Relaxed crystal structures

Li2WS4 (I-42m), relaxed in r2SCAN+rVV10:
{"group": "I-42m", "cell": {"a": 6.04, "c": 9.286}, "sites": [["Li", "4c", 0, 0.5, 0], ["W", "2a", 0, 0, 0], ["S", "8i", 0.2132, 0.2132, 0.1323]]}

ZnIn2S4 (P21/m), relaxed in r2SCAN+rVV10:
{"group": "P2_1/m", "cell": {"a": 6.692, "b": 3.867, "c": 12.365, "beta": 89.93}, "sites": [["In", "2e", 0.7564, 0.25, -0.0023], ["In", "2e", 0.5902, 0.75, 0.3153], ["Zn", "2e", 0.077, 0.25, 0.3052], ["S", "2e", 0.0832, 0.25, 0.114], ["S", "2e", 0.5828, 0.75, 0.1102], ["S", "2e", 0.3988, 0.25, 0.38], ["S", "2e", 0.9356, 0.75, 0.3729]]}

ZnGa2S4 (P21/m), relaxed in r2SCAN+rVV10:
{"group": "P2_1/m", "cell": {"a": 6.344, "b": 3.647, "c": 12.118, "beta": 89.96}, "sites": [["Ga", "2e", 0.7585, 0.25, -0.0005], ["Ga", "2e", 0.5905, 0.75, 0.2998], ["Zn", "2e", 0.0767, 0.25, 0.2999], ["S", "2e", 0.0848, 0.25, 0.1063], ["S", "2e", 0.5828, 0.75, 0.1065], ["S", "2e", 0.4183, 0.25, 0.3664], ["S", "2e", 0.9129, 0.75, 0.3717]]}

ZnAl2S4 (P21/m), relaxed in r2SCAN+rVV10:
{"group": "P2_1/m", "cell": {"a": 6.289, "b": 3.626, "c": 12.077, "beta": 90.08}, "sites": [["Al", "2e", 0.758, 0.25, -0.0007], ["Al", "2e", 0.5898, 0.75, 0.2981], ["Zn", "2e", 0.0748, 0.25, 0.2985], ["S", "2e", 0.0849, 0.25, 0.1038], ["S", "2e", 0.583, 0.75, 0.1051], ["S", "2e", 0.4204, 0.25, 0.3625], ["S", "2e", 0.9104, 0.75, 0.3707]]}

HgIn2S4 (P21/m), relaxed in r2SCAN+rVV10:
{"group": "P2_1/m", "cell": {"a": 6.866, "b": 3.961, "c": 12.693, "beta": 90.49}, "sites": [["In", "2e", 0.7573, 0.25, -0.001], ["In", "2e", 0.5867, 0.75, 0.3066], ["Hg", "2e", 0.0709, 0.25, 0.3099], ["S", "2e", 0.0867, 0.25, 0.1061], ["S", "2e", 0.5836, 0.75, 0.1068], ["S", "2e", 0.4209, 0.25, 0.3772], ["S", "2e", 0.907, 0.75, 0.3884]]}

BeIn2S4 (P21/m), relaxed in r2SCAN+rVV10:
{"group": "P2_1/m", "cell": {"a": 6.56, "b": 3.762, "c": 11.952, "beta": 90.45}, "sites": [["In", "2e", 0.7559, 0.25, -0.0041], ["In", "2e", 0.5978, 0.75, 0.3262], ["Be", "2e", 0.0854, 0.25, 0.3024], ["S", "2e", 0.0842, 0.25, 0.1228], ["S", "2e", 0.586, 0.75, 0.1145], ["S", "2e", 0.3804, 0.25, 0.3824], ["S", "2e", 0.9622, 0.75, 0.3626]]}

Zn2HfS4 (P-3m1), relaxed in r2SCAN+rVV10:
{"group": "P-3m1", "cell": {"a": 3.772, "c": 12.106}, "sites": [["Hf", "1a", 0, 0, 0], ["S", "2d", "1/3", "2/3", 0.1134], ["Zn", "2d", "1/3", "2/3", 0.4179], ["S", "2d", "2/3", "1/3", 0.3683]]}

CaIn2S4 (P-3m1), relaxed in r2SCAN+rVV10:
{"group": "P-3m1", "cell": {"a": 4.013, "c": 12.803}, "sites": [["Ca", "1a", 0, 0, 0], ["S", "2d", "1/3", "2/3", 0.1181], ["In", "2d", "1/3", "2/3", 0.3031], ["S", "2d", "2/3", "1/3", 0.3845]]}
